Relaxed point defects in SrAuO2 (C2/m)

Each is one defect in a periodic cell, named by the atoms that it adds and removes. Nearby atoms may have rearranged, and its site needn't be the most stable one. Unless it was free, the lattice is the bulk crystal's, which may come from another functional.

Sr in place of one O atom (Au12O23Sr13, charge +3, atomic moments summing to 0.8 μB), relaxed in r2SCAN:
48
Lattice="3.5463 4.9273 7.2498 -3.5463 4.9273 -7.2498 -7.0854 0 7.2407" pbc="T T T"
Au -4.006 4.671 -5.775
O -5.334 4.879 -3.036
Au -7.008 4.864 -1.939
Au -3.685 4.933 -1.865
O -3.674 6.944 -1.873
O -3.591 2.932 -1.805
O -8.746 4.862 -0.892
O -2.125 5.031 -0.615
Sr -2.014 7.477 -0.124
Sr -5.332 2.476 0.044
Sr -1.813 2.55 0.018
O -5.54 4.943 1.074
Sr -8.049 5.346 1.324
O 0.187 1.889 1.697
O -3.546 2.937 1.814
Au -3.512 4.954 1.766
O -3.528 6.966 1.829
Au -0.083 5.012 1.867
O -9.51 3.663 2.051
O -1.811 4.931 2.827
Au -5.838 4.746 3.072
Sr -1.776 2.436 3.557
Sr -5.176 1.968 3.673
Sr 1.663 2.667 3.663
Sr -1.799 7.319 3.71
Sr -5.28 7.57 3.712
O 1.825 4.891 4.493
O -5.59 4.577 5.045
Au -0.009 4.943 5.34
O -7.01 1.926 5.412
O -3.478 2.876 5.434
O -7.131 7.763 5.449
Au -3.557 4.883 5.48
O -3.612 6.891 5.455
Au -7.457 4.993 5.727
O -1.76 4.977 6.312
Sr -5.474 2.888 6.984
Sr -5.375 7.264 7.226
Sr -1.82 2.508 7.263
O 1.408 5.125 7.696
O -5.434 5.021 8.127
Au -0.22 4.925 8.795
O -3.751 2.767 8.979
Au -3.649 4.845 9.024
O -3.491 6.853 9.081
O -1.869 4.728 9.908
Sr -5.212 7.228 11.02
Au -3.507 4.857 12.726

Au in place of one Sr atom (Au13O24Sr11, charge +1, atomic moments summing to 1.9 μB), loosely relaxed in r2SCAN:
48
Lattice="3.5463 4.9273 7.2498 -3.5463 4.9273 -7.2498 -7.0854 0 7.2407" pbc="T T T"
Au -3.461 4.943 -5.561
O -5.299 4.936 -2.887
Au -7.07 4.924 -1.938
O -3.58 6.947 -1.893
O -3.523 2.926 -1.814
Au -3.549 4.937 -1.847
O -8.824 4.908 -0.97
O -1.812 4.987 -0.796
Sr -1.844 7.461 -0.05
Sr -1.663 2.553 -0.042
Sr -5.417 7.307 0.031
O -5.271 4.871 0.782
O 0.309 2.022 1.489
Au -7.046 4.902 1.742
Au -3.535 4.919 1.832
O -3.562 6.93 1.802
O -0.049 7.875 1.793
O -3.505 2.91 1.88
Au -0.015 4.933 1.926
O -8.807 4.873 2.716
O -1.786 4.92 2.873
Sr -8.82 7.352 3.53
Sr -1.777 2.467 3.626
Sr -5.275 7.409 3.635
Sr -1.771 7.393 3.619
Sr 1.735 7.374 3.603
Sr -5.351 2.502 3.699
O 1.71 4.883 4.493
O -5.361 4.981 4.51
O -7.122 1.964 5.374
O -3.492 6.91 5.445
O -7.08 7.826 5.407
Au -0.054 4.89 5.499
Au -7.122 4.955 5.485
Au -3.625 4.914 5.552
O -3.839 2.906 5.744
O -1.821 4.836 6.497
Au -5.306 2.462 7.239
Sr -5.311 7.394 7.24
Sr -1.695 7.324 7.287
O 1.829 5.023 7.99
O -5.348 4.952 8.196
Au 0.061 4.967 8.988
O -3.506 2.966 9.1
Au -3.527 4.96 9.091
O -3.543 6.958 9.071
O -1.704 4.97 9.992
Au -3.553 4.898 12.635

Au in place of one Sr atom (Au13O24Sr11, charge -1), relaxed in r2SCAN:
48
Lattice="3.5463 4.9273 7.2498 -3.5463 4.9273 -7.2498 -7.0854 0 7.2407" pbc="T T T"
Au -3.601 4.879 -5.385
Sr -1.808 7.293 -3.68
O -5.339 4.877 -2.766
O -3.52 2.888 -1.795
Au -3.541 4.899 -1.788
Au -7.114 4.962 -1.804
O -3.556 6.911 -1.798
O -1.736 4.943 -0.837
O -8.929 5.083 -0.843
Sr -5.239 2.475 0.047
Sr -1.525 2.531 0.023
Sr -1.796 7.385 -0.018
O -5.38 4.92 0.944
Au 0.036 4.934 1.736
O -3.523 2.907 1.806
Au -3.541 4.913 1.821
O -3.559 6.932 1.823
O -0.058 7.8 1.773
O -0.088 1.943 1.979
Au -7.121 4.822 2.01
O -1.726 4.912 2.753
O -8.948 4.794 2.945
Sr -1.789 2.456 3.6
Sr 1.694 7.267 3.576
Sr -5.334 7.379 3.597
Sr -1.789 7.357 3.643
Sr -5.327 2.46 3.805
O 1.73 4.795 4.38
O -5.276 4.958 4.404
O -7.258 1.988 5.279
O -3.402 2.992 5.303
Au -7.044 4.942 5.407
Au -0.008 4.894 5.422
Au -3.514 4.974 5.42
O -3.567 7 5.448
O -7.057 7.851 5.444
O -1.75 4.972 6.449
Sr -1.836 2.459 7.195
Sr -5.294 7.48 7.237
Au -4.821 1.853 7.585
O -5.31 5.094 7.993
O 1.75 4.945 8.054
O -3.631 2.939 8.987
Au -3.574 4.965 8.995
O -3.503 6.96 9.045
Au -0.022 4.924 9.054
O -1.801 4.894 10.04
Au -3.612 4.936 12.637

Au in place of one Sr atom (Au13O24Sr11, charge -2, atomic moments summing to 0.9 μB), relaxed in r2SCAN:
48
Lattice="3.5463 4.9273 7.2498 -3.5463 4.9273 -7.2498 -7.0854 0 7.2407" pbc="T T T"
Au -3.604 4.876 -5.386
Sr -1.812 7.312 -3.685
O -5.249 4.862 -2.852
O -3.507 2.871 -1.792
Au -3.504 4.882 -1.799
Au -6.971 4.968 -1.805
O -3.539 6.895 -1.789
O -1.729 4.921 -0.806
O -8.73 5.128 -0.808
Sr -1.497 2.493 -0.01
Sr -1.772 7.383 -0.044
Sr -5.236 2.512 0.065
O -5.394 4.935 1.003
Au 0.056 4.943 1.648
O -3.525 2.906 1.816
Au -3.538 4.912 1.828
O -3.551 6.933 1.833
O -0.07 7.798 1.766
O -0.105 1.938 1.992
Au -7.125 4.807 2.101
O -1.697 4.905 2.694
O -8.981 4.773 2.988
Sr -1.79 2.482 3.602
Sr 1.674 7.2 3.557
Sr -1.79 7.331 3.638
Sr -5.352 7.394 3.619
Sr -5.338 2.401 3.889
O 1.403 4.764 4.21
O -5.276 4.944 4.385
O -7.309 1.982 5.238
O -3.392 3.009 5.328
Au -7.037 4.92 5.418
Au -0.193 4.89 5.401
O -7.078 7.773 5.423
Au -3.553 4.986 5.458
O -3.595 7.014 5.454
O -1.844 4.998 6.566
Sr -1.796 2.476 7.216
Sr -5.295 7.583 7.229
Au -4.712 1.832 7.627
O 1.757 4.934 8.031
O -5.264 5.169 7.961
O -3.609 2.976 9.016
Au -0.005 4.928 9.042
Au -3.555 5.003 9.008
O -3.478 7.002 9.053
O -1.771 4.905 10.045
Au -3.676 4.89 12.58

Au in place of one O atom (Au13O23Sr12, charge +1), loosely relaxed in r2SCAN:
48
Lattice="3.5463 4.9273 7.2498 -3.5463 4.9273 -7.2498 -7.0854 0 7.2407" pbc="T T T"
Au -3.589 4.929 -5.44
O -5.246 4.931 -2.896
O -3.515 2.912 -1.872
Au -7.014 4.928 -1.918
O -3.516 6.948 -1.867
Au -3.508 4.93 -1.843
O -8.759 4.931 -0.897
O -1.75 4.93 -0.755
Sr -1.785 2.439 -0.026
Sr -1.785 7.417 -0.023
O -5.116 4.927 0.579
Au -6.822 4.924 1.68
O -0.016 2.017 1.82
O -3.534 2.915 1.794
Au -3.481 4.926 1.772
Au -0.065 4.926 1.813
O -3.532 6.938 1.79
O -0.017 7.839 1.822
O -1.774 4.929 2.888
Au -8.681 4.923 3.376
Sr -1.82 2.447 3.609
Sr -5.353 2.468 3.619
Sr 1.666 2.906 3.578
Sr 1.658 6.939 3.578
Sr -5.352 7.378 3.617
Sr -1.821 7.416 3.606
O -5.354 4.92 4.409
O 1.665 4.921 4.846
O -7.088 2.007 5.44
O -3.59 2.914 5.448
O -3.589 6.94 5.442
O -7.082 7.844 5.443
Au -7.059 4.926 5.493
Au -3.616 4.927 5.461
Au -0.141 4.924 5.763
O -1.954 4.931 6.611
Sr -1.775 2.467 7.23
Sr -1.772 7.387 7.228
Sr -5.305 2.388 7.259
Sr -5.302 7.473 7.26
O -5.399 4.932 8.023
O 1.674 4.929 8.04
Au -3.587 4.929 9.024
Au -0.076 4.929 9.047
O -3.586 2.914 9.052
O -3.583 6.944 9.052
O -1.837 4.925 10.05
Au -3.511 4.926 12.776

Au in place of one O atom (Au13O23Sr12, charge -1), loosely relaxed in r2SCAN:
48
Lattice="3.5463 4.9273 7.2498 -3.5463 4.9273 -7.2498 -7.0854 0 7.2407" pbc="T T T"
Au -3.676 4.922 -5.435
O -5.294 4.927 -2.911
O -3.525 2.904 -1.874
Au -7.032 4.931 -1.881
Au -3.499 4.925 -1.883
O -3.52 6.946 -1.873
O -8.765 4.928 -0.829
O -1.841 4.921 -0.657
Sr -1.789 2.374 -0.018
Sr -1.787 7.471 -0.018
O -4.95 4.933 0.436
Au -6.563 4.937 1.724
O -0.055 2.047 1.816
O -3.502 2.913 1.796
Au -3.413 4.926 1.752
Au -0.045 4.924 1.846
O -3.497 6.938 1.796
O -0.059 7.797 1.818
O -1.758 4.921 2.945
Au -8.543 4.929 3.23
Sr -1.818 2.417 3.603
Sr -5.382 2.547 3.635
Sr 1.65 2.828 3.572
Sr 1.643 7.027 3.568
Sr -5.383 7.309 3.636
Sr -1.82 7.432 3.604
O -5.386 4.926 4.575
O 1.772 4.929 4.668
O -7.06 2.007 5.446
O -7.061 7.847 5.445
O -3.578 2.91 5.472
Au -3.593 4.928 5.491
O -3.58 6.947 5.469
Au -7.143 4.921 5.627
Au -0.062 4.93 5.556
O -1.839 4.932 6.504
Sr -1.742 2.494 7.227
Sr -1.746 7.37 7.226
Sr -5.324 2.387 7.292
Sr -5.324 7.468 7.289
O 1.32 4.921 7.836
O -5.378 4.932 8.034
Au -0.272 4.927 9.043
O -3.585 2.918 9.061
Au -3.601 4.933 9.078
O -3.585 6.95 9.06
O -1.916 4.93 10.228
Au -3.49 4.928 12.776

Au in place of one O atom (Au13O23Sr12, charge -3), loosely relaxed in r2SCAN:
48
Lattice="3.5463 4.9273 7.2498 -3.5463 4.9273 -7.2498 -7.0854 0 7.2407" pbc="T T T"
Au -3.578 4.925 -5.408
O -5.947 4.929 -3.11
Au -3.418 4.923 -1.998
O -3.505 2.882 -1.914
O -3.507 6.964 -1.908
Au -7.415 4.932 -1.811
O -8.98 4.93 -0.537
O -1.207 4.926 -0.084
Sr -1.772 2.48 -0.045
Sr -1.773 7.372 -0.043
O -5.013 4.922 0.387
Au -6.645 4.93 1.705
O -0.024 2.06 1.78
O -3.545 2.911 1.793
Au -3.488 4.924 1.755
O -3.546 6.938 1.793
O -0.028 7.792 1.777
Au -0.14 4.928 2.117
O -1.953 4.924 3.082
Sr 1.624 2.808 3.533
Au -8.391 4.931 3.507
Sr 1.623 7.049 3.531
Sr -1.825 2.272 3.57
Sr -5.369 2.516 3.617
Sr -5.372 7.34 3.617
Sr -1.826 7.582 3.571
O -5.289 4.931 4.429
O 1.809 4.928 4.53
O -7.086 2.017 5.434
O -3.549 2.909 5.439
Au -3.547 4.928 5.431
Au -0.072 4.925 5.405
O -3.544 6.949 5.441
O -7.083 7.841 5.438
Au -6.809 4.929 5.819
O -1.824 4.922 6.453
Sr -1.715 2.473 7.161
Sr -1.712 7.372 7.163
Sr -5.325 2.455 7.289
Sr -5.322 7.405 7.288
O 1.332 4.927 7.56
O -5.427 4.934 8.299
Au -0.207 4.927 8.823
O -3.544 6.945 9.048
O -3.55 2.917 9.051
Au -3.558 4.93 9.109
O -1.796 4.926 10.106
Au -3.559 4.929 12.811

Au in place of one O atom (Au13O23Sr12, charge -2, atomic moments summing to 0.9 μB), loosely relaxed in r2SCAN:
48
Lattice="3.5463 4.9273 7.2498 -3.5463 4.9273 -7.2498 -7.0854 0 7.2407" pbc="T T T"
Au -3.567 4.928 -5.405
O -5.919 4.928 -3.156
Au -3.479 4.925 -1.962
O -3.521 2.886 -1.91
Au -7.406 4.93 -1.877
O -3.525 6.963 -1.903
O -8.965 4.928 -0.598
O -1.101 4.928 -0.176
Sr -1.766 2.537 -0.056
Sr -1.768 7.319 -0.053
O -5.085 4.924 0.47
O -0.012 2.053 1.791
O -3.553 2.913 1.789
Au -6.731 4.924 1.752
Au -3.506 4.925 1.758
O -3.555 6.938 1.789
O -0.016 7.803 1.788
Au -0.163 4.926 2.087
O -1.948 4.925 3.06
Sr 1.625 2.852 3.54
Au -8.525 4.927 3.516
Sr 1.622 7.001 3.537
Sr -1.831 2.3 3.583
Sr -5.36 2.47 3.605
Sr -5.362 7.386 3.604
Sr -1.832 7.555 3.582
O -5.236 4.93 4.312
O 1.721 4.926 4.66
O -7.101 2.012 5.433
O -3.557 2.911 5.436
Au -3.552 4.928 5.425
O -3.552 6.946 5.437
O -7.1 7.842 5.435
Au -0.091 4.925 5.604
Au -6.773 4.928 5.669
O -1.883 4.924 6.554
Sr -1.743 2.454 7.176
Sr -1.74 7.394 7.176
Sr -5.331 2.453 7.276
Sr -5.329 7.405 7.275
O 1.653 4.93 7.768
O -5.451 4.932 8.294
Au -0.069 4.931 8.803
O -3.563 2.918 9.041
O -3.559 6.942 9.038
Au -3.562 4.93 9.063
O -1.753 4.928 9.958
Au -3.575 4.927 12.815

O in place of one Sr atom (Au12O25Sr11, charge -2), relaxed in r2SCAN:
48
Lattice="3.5463 4.9273 7.2498 -3.5463 4.9273 -7.2498 -7.0854 0 7.2407" pbc="T T T"
Au -3.551 4.887 -5.483
O -5.222 4.935 -2.839
Au -7.034 4.865 -1.94
O -3.455 2.936 -1.765
Au -3.493 4.968 -1.789
O -3.595 6.958 -1.791
O -1.734 5.114 -0.771
Sr -1.357 2.557 -0.1
Sr -1.929 7.48 0.028
Sr -5.17 2.452 0.127
O -5.31 4.926 0.818
Au -7.11 4.882 1.767
O -0.052 7.796 1.773
O -0.088 1.945 1.904
O -3.515 2.964 1.875
Au -3.551 4.961 1.867
O -3.556 6.983 1.888
Au 0.019 4.923 1.995
O -8.872 4.797 2.773
O -1.799 4.965 2.908
Sr -1.782 2.473 3.623
Sr 1.786 7.239 3.676
Sr -1.699 7.386 3.696
Sr -5.152 7.573 3.745
Sr -5.352 2.496 3.933
O -5.277 5.149 4.436
O 1.631 4.589 4.525
O -7.251 3.4 5.138
O -7.161 1.447 5.315
O -3.447 2.998 5.353
Au -7.095 5.28 5.391
Au -3.53 4.988 5.517
O -7.125 7.327 5.513
Au -0.09 4.824 5.557
O -3.438 6.986 5.599
O -5.272 9.321 6.09
O -1.823 4.913 6.599
Sr -2.08 2.403 7.291
Sr -5.257 7.276 7.391
O 1.813 4.989 7.96
O -5.275 4.939 8.327
Au 0.088 5.01 9.013
O -3.475 6.977 9.136
Au -3.446 4.971 9.21
O -3.328 2.977 9.32
O -1.618 5.068 10.094
Sr -5.311 2.377 10.579
Au -3.605 4.466 12.616

O in place of one Sr atom (Au12O25Sr11, charge -4), relaxed in r2SCAN:
48
Lattice="3.5463 4.9273 7.2498 -3.5463 4.9273 -7.2498 -7.0854 0 7.2407" pbc="T T T"
Au -3.607 4.903 -5.421
Sr -1.858 2.494 -3.416
O -5.309 5.09 -2.994
O -3.733 3.018 -1.972
Au -7.096 5.005 -2.01
Au -3.627 5.02 -1.859
O -3.671 7.028 -1.781
O -1.867 4.976 -0.827
Sr -5.11 2.482 0.021
O -7.683 5.909 0.032
Sr -5.719 7.221 0.046
Sr -1.979 7.346 0.041
O -5.411 4.834 1.06
Au -0.052 5.002 1.835
O -0.051 7.813 1.827
O -0.054 1.971 1.904
Au -3.609 4.968 1.914
O -3.72 6.989 1.869
O -3.62 2.971 1.962
Au -7.239 4.912 2.06
O -1.79 5.087 2.867
O -9.048 4.904 3.033
Sr -1.83 2.581 3.517
Sr 1.648 2.485 3.562
Sr -5.427 2.689 3.556
Sr -1.909 7.552 3.602
Sr -5.374 7.615 3.728
O 1.464 4.967 4.428
O -5.373 5.14 4.478
O -7.004 1.812 5.14
O -3.691 3.046 5.368
Au -7.183 4.981 5.434
O -7.48 7.695 5.444
Au -3.607 5.032 5.492
O -3.486 7.044 5.537
Au -0.201 4.931 5.56
O -5.429 9.193 5.654
O -1.916 4.895 6.619
Sr -5.778 2.571 7.137
Sr -5.349 7.433 7.286
O 1.803 4.826 7.967
O -5.374 4.971 8.079
Au 0.033 4.999 8.913
O -3.563 7.065 8.933
Au -3.569 5.057 9.059
O -3.588 3.07 9.257
O -1.734 5.137 9.93
Au -3.755 4.761 12.493

O in place of one Sr atom (Au12O25Sr11, charge -1, atomic moments summing to 0.9 μB), loosely relaxed in r2SCAN:
48
Lattice="3.5463 4.9273 7.2498 -3.5463 4.9273 -7.2498 -7.0854 0 7.2407" pbc="T T T"
Au -3.559 4.877 -5.476
O -5.292 4.917 -2.77
O -3.461 2.932 -1.766
Au -7.081 4.856 -1.843
Au -3.522 4.962 -1.78
O -3.599 6.951 -1.804
O -1.742 5.117 -0.802
Sr -1.391 2.557 -0.08
Sr -1.927 7.475 0.028
Sr -5.161 2.452 0.114
O -5.298 4.929 0.819
O -3.496 2.963 1.849
Au -7.101 4.883 1.752
Au -3.528 4.958 1.842
O -0.047 7.787 1.769
O -0.088 1.935 1.904
O -3.552 6.977 1.867
Au 0.034 4.926 1.96
O -8.864 4.779 2.753
O -1.767 4.96 2.866
Sr -8.863 7.254 3.343
Sr -1.786 2.453 3.611
Sr 1.771 7.273 3.671
Sr -1.702 7.388 3.692
Sr -5.14 7.543 3.69
Sr -5.348 2.505 3.919
O -5.274 5.148 4.436
O 1.677 4.518 4.531
O -7.231 3.405 5.17
O -7.207 1.448 5.294
O -3.44 3.013 5.333
Au -7.083 5.287 5.397
Au -0.054 4.811 5.528
Au -3.52 5 5.496
O -7.065 7.339 5.537
O -3.447 7.001 5.578
O -5.315 9.463 6.246
O -1.793 4.93 6.549
Sr -2.065 2.414 7.269
Sr -5.234 7.298 7.388
O 1.786 4.979 8.001
O -5.269 4.957 8.31
Au 0.058 5.002 9.042
O -3.466 6.966 9.142
Au -3.46 4.964 9.189
O -3.337 2.98 9.313
O -1.657 5.058 10.11
Au -3.587 4.476 12.653

O in place of one Sr atom (Au12O25Sr11, charge -3, atomic moments summing to 0.8 μB), loosely relaxed in r2SCAN:
48
Lattice="3.5463 4.9273 7.2498 -3.5463 4.9273 -7.2498 -7.0854 0 7.2407" pbc="T T T"
Au -3.58 4.904 -5.415
Sr -1.86 2.499 -3.389
O -5.344 5.137 -2.946
O -3.753 3.041 -1.982
Au -7.139 5.001 -2.023
Au -3.633 5.039 -1.865
O -3.669 7.043 -1.777
O -1.868 4.985 -0.864
Sr -5.109 2.469 0.012
O -7.661 5.809 0.048
Sr -1.962 7.35 0.042
O -5.389 4.852 0.99
O -0.029 7.817 1.846
O -0.03 1.969 1.904
Au -3.619 4.982 1.899
Au -0.079 5.01 1.852
O -3.732 6.998 1.856
O -3.633 2.989 1.954
Au -7.173 4.948 2.013
O -1.824 5.098 2.868
O -8.969 4.931 2.972
Sr -1.823 2.594 3.484
Sr 1.638 2.516 3.59
Sr -5.4 2.618 3.572
Sr -1.91 7.552 3.589
Sr -5.396 7.59 3.72
O -5.381 5.1 4.45
O 1.478 4.985 4.476
O -6.992 1.821 5.177
O -3.698 3.013 5.393
Au -7.184 4.976 5.411
O -7.464 7.71 5.448
Au -3.623 5.005 5.482
O -3.511 7.015 5.517
Au -0.203 4.938 5.578
O -5.423 9.198 5.674
O -1.938 4.891 6.606
Sr -5.775 2.599 7.168
Sr -2.124 2.333 7.269
Sr -5.356 7.405 7.294
O 1.81 4.815 8.017
O -5.399 4.974 8.1
Au 0.027 4.995 8.931
O -3.571 7.063 8.958
Au -3.591 5.049 9.063
O -3.614 3.056 9.213
O -1.755 5.106 9.926
Au -3.746 4.776 12.517

O in place of one Au atom (Au11O25Sr12, charge +1), loosely relaxed in r2SCAN:
48
Lattice="3.5463 4.9273 7.2498 -3.5463 4.9273 -7.2498 -7.0854 0 7.2407" pbc="T T T"
Au -3.587 4.863 -5.434
Sr -1.789 2.466 -3.596
O -5.3 4.921 -2.851
Au -7.067 4.926 -1.905
O -3.528 2.944 -1.805
Au -3.545 4.952 -1.844
O -3.557 6.961 -1.84
O -8.84 4.924 -0.923
O -1.755 4.956 -0.881
Sr -5.316 2.513 -0.014
Sr -1.781 7.322 0.009
Sr -1.736 2.611 0.076
O -5.399 4.952 0.804
O -3.609 2.925 1.826
Au -7.155 4.949 1.787
Au -3.632 4.936 1.837
O -3.592 6.947 1.833
O -0.001 7.756 1.819
O -0.088 1.931 1.858
O -8.899 4.931 2.792
O -1.939 4.916 2.837
Sr 1.691 2.626 3.55
Sr -1.796 2.556 3.637
Sr -1.764 7.27 3.615
Sr -5.334 7.408 3.649
Sr -5.323 2.488 3.654
O -5.314 4.939 4.426
O 1.703 4.986 4.536
Au -7.088 4.963 5.372
O -7.132 7.873 5.44
O -7.103 2.031 5.473
O -3.581 2.928 5.489
Au -3.569 4.939 5.472
Au -0.047 4.96 5.533
O -3.572 6.946 5.469
O -1.817 4.954 6.502
Sr -1.773 2.468 7.249
Sr -5.328 2.366 7.265
Sr -5.324 7.495 7.253
O 1.76 4.879 8.05
O -5.23 5.014 8.119
O -6.244 4.237 8.744
O -3.494 2.963 9.073
Au 0.026 4.942 9.051
Au -3.47 4.967 9.083
O -3.506 6.975 9.08
O -1.718 4.957 10.063
Au -3.574 4.951 12.686

O in place of one Au atom (Au11O25Sr12, charge +3), loosely relaxed in r2SCAN:
48
Lattice="3.5463 4.9273 7.2498 -3.5463 4.9273 -7.2498 -7.0854 0 7.2407" pbc="T T T"
O -5.211 4.966 -2.809
O -3.47 2.946 -1.868
Au -7.014 4.916 -1.938
O -3.488 6.966 -1.861
Au -3.442 4.955 -1.837
O -8.795 4.921 -0.991
O -1.665 4.969 -0.767
Sr -5.304 2.525 -0.057
Sr -1.766 2.499 -0.068
Sr -5.307 7.357 -0.046
Sr -1.773 7.425 -0.035
O -5.259 4.939 0.774
O -0.016 2.878 1.735
Au -0.084 4.902 1.699
O 0.03 6.902 1.74
O -1.107 9.248 1.728
O -3.509 2.934 1.754
Au -3.475 4.947 1.779
O -3.521 6.964 1.772
Au -6.651 4.933 2.225
O -1.734 4.941 2.855
Sr -1.728 2.44 3.548
Sr -1.707 7.464 3.539
Sr -5.292 2.479 3.601
Sr -5.284 7.39 3.614
O -7.87 4.934 3.842
O 1.785 4.927 4.44
O -5.184 4.924 4.562
O -7.077 2.017 5.354
O -3.511 2.922 5.419
O -3.514 6.94 5.417
O -7.088 7.849 5.368
Au -3.409 4.931 5.487
Au 0.083 4.934 5.485
Au -6.889 4.938 5.613
O -1.647 4.948 6.474
Sr -5.324 2.322 7.197
Sr -5.326 7.523 7.199
O -5.679 4.906 7.544
O 1.464 5.238 8.558
Au -3.756 4.919 8.805
O -3.667 2.905 8.883
O -3.641 6.936 8.885
Au -0.375 4.98 9.284
O -2.204 4.893 10.051
Sr -5.277 2.489 10.826
Sr -5.275 7.366 10.819
Au -3.526 4.933 12.622

O in place of one Au atom (Au11O25Sr12, charge -1), loosely relaxed in r2SCAN:
48
Lattice="3.5463 4.9273 7.2498 -3.5463 4.9273 -7.2498 -7.0854 0 7.2407" pbc="T T T"
Au -3.598 5.007 -5.423
O -5.321 4.94 -2.851
O -3.551 2.896 -1.852
Au -7.085 4.92 -1.856
Au -3.552 4.912 -1.851
O -3.53 6.925 -1.827
O -1.755 4.911 -0.871
O -8.859 4.911 -0.847
Sr -5.332 2.492 -0.013
Sr -1.786 2.541 -0.003
Sr -5.321 7.327 -0.023
Sr -1.743 7.248 0.086
O -5.432 4.91 0.762
O -0.004 2.13 1.808
O -3.603 2.916 1.815
Au -7.187 4.91 1.788
Au -3.651 4.931 1.837
O -3.634 6.948 1.815
O -0.097 7.938 1.842
O -8.919 4.923 2.844
O -1.951 4.964 2.863
Sr 1.678 7.166 3.498
Sr -5.324 2.432 3.65
Sr 1.753 2.478 3.634
Sr -1.767 2.633 3.593
Sr -1.805 7.301 3.623
Sr -5.328 7.364 3.66
O -5.312 4.896 4.395
O 1.704 4.856 4.539
O -7.129 1.973 5.437
Au -7.09 4.887 5.357
O -3.566 2.899 5.468
Au -3.563 4.911 5.457
O -3.576 6.925 5.467
O -7.117 7.804 5.481
Au -0.048 4.896 5.554
O -1.824 4.916 6.529
Sr -5.333 2.402 7.265
Sr -5.348 7.372 7.296
O -5.109 4.885 7.99
O 1.751 4.991 8.027
O -6.195 5.568 8.735
O -3.497 2.88 9.073
Au -3.414 4.892 9.078
Au 0.041 4.934 9.103
O -3.446 6.909 9.077
O -1.692 4.883 10.17
Au -3.575 4.889 12.718

O in place of one Au atom (Au11O25Sr12, charge -2, atomic moments summing to 0.9 μB), loosely relaxed in r2SCAN:
48
Lattice="3.5463 4.9273 7.2498 -3.5463 4.9273 -7.2498 -7.0854 0 7.2407" pbc="T T T"
Sr -1.768 7.348 -3.576
O -5.318 4.921 -2.816
O -3.534 2.979 -1.798
Au -7.089 4.936 -1.822
Au -3.546 4.991 -1.786
O -3.581 7 -1.798
O -8.856 4.92 -0.822
O -1.849 5.036 -0.671
Sr -1.773 2.423 -0.052
Sr -1.709 7.702 0.117
O -5.128 4.988 0.596
O 0.001 2.635 1.814
O -3.542 2.937 1.779
Au 0.001 4.696 1.814
Au -3.464 4.941 1.765
Au -6.735 5.007 1.835
O -0.006 6.663 1.804
O -3.474 6.966 1.833
O 0.007 8.662 1.815
O -1.761 4.819 2.869
O -8.249 5.087 3.094
Sr -8.916 2.774 3.494
Sr -1.668 7.446 3.541
Sr -1.797 2.354 3.569
Sr -5.373 2.582 3.616
Sr -5.305 7.385 3.649
O 1.854 5.036 4.293
O -5.376 4.967 4.577
Au 0.062 4.99 5.245
O -7.042 2.072 5.411
O -3.54 2.935 5.436
Au -3.536 4.956 5.428
O -3.541 6.97 5.431
O -7.096 7.906 5.409
Au -7.143 4.985 5.616
O -1.702 4.973 6.292
Sr -1.707 2.586 7.246
Sr -1.776 7.388 7.213
Sr -5.285 2.352 7.296
Sr -5.414 7.444 7.32
O 1.184 5.088 7.771
O -5.326 4.818 7.997
Au -0.332 5.008 9.027
O -3.608 6.963 9.028
O -3.542 2.934 9.082
Au -3.62 4.938 9.098
O -1.946 4.983 10.254
Au -3.532 4.991 12.645

O in place of one Au atom (Au11O25Sr12, charge -4, atomic moments summing to 0.9 μB), loosely relaxed in r2SCAN:
48
Lattice="3.5463 4.9273 7.2498 -3.5463 4.9273 -7.2498 -7.0854 0 7.2407" pbc="T T T"
Sr -1.866 2.761 -3.794
Sr -1.776 7.382 -3.585
O -5.17 4.956 -2.958
Au -6.874 4.936 -1.866
O -3.514 2.987 -1.802
Au -3.49 5 -1.804
O -3.547 7.012 -1.78
O -8.53 4.898 -0.765
O -1.869 5.021 -0.587
Sr -1.751 2.367 -0.053
Sr -1.657 7.769 0.121
O -5.172 4.991 0.597
O -0.006 2.44 1.809
O -3.561 2.942 1.781
Au 0.004 4.625 1.753
Au -3.494 4.956 1.771
O 0.002 6.629 1.753
O -3.496 6.987 1.829
O 0.023 8.684 1.788
Au -6.723 5.01 1.911
O -1.801 4.847 2.857
O -8.187 5.088 3.226
Sr -1.606 7.489 3.444
Sr -1.772 2.397 3.537
Sr -5.394 2.577 3.671
Sr -5.313 7.414 3.713
O 1.619 5.052 4.104
O -5.4 4.978 4.606
Au -0.081 4.997 5.163
O -7.069 2.128 5.419
O -3.565 2.933 5.449
O -7.107 7.869 5.411
Au -3.572 4.957 5.463
O -3.557 6.971 5.455
Au -7.148 4.984 5.701
O -1.756 4.964 6.352
Sr -1.708 2.576 7.245
Sr -1.781 7.397 7.2
Sr -5.32 2.26 7.32
Sr -5.439 7.53 7.346
O 1.033 5.082 7.734
O -5.254 4.802 7.925
O -3.586 6.965 9.02
O -3.524 2.926 9.083
Au -3.612 4.936 9.095
Au -0.399 5.013 9.075
O -1.98 4.991 10.342
Au -3.566 5.002 12.659
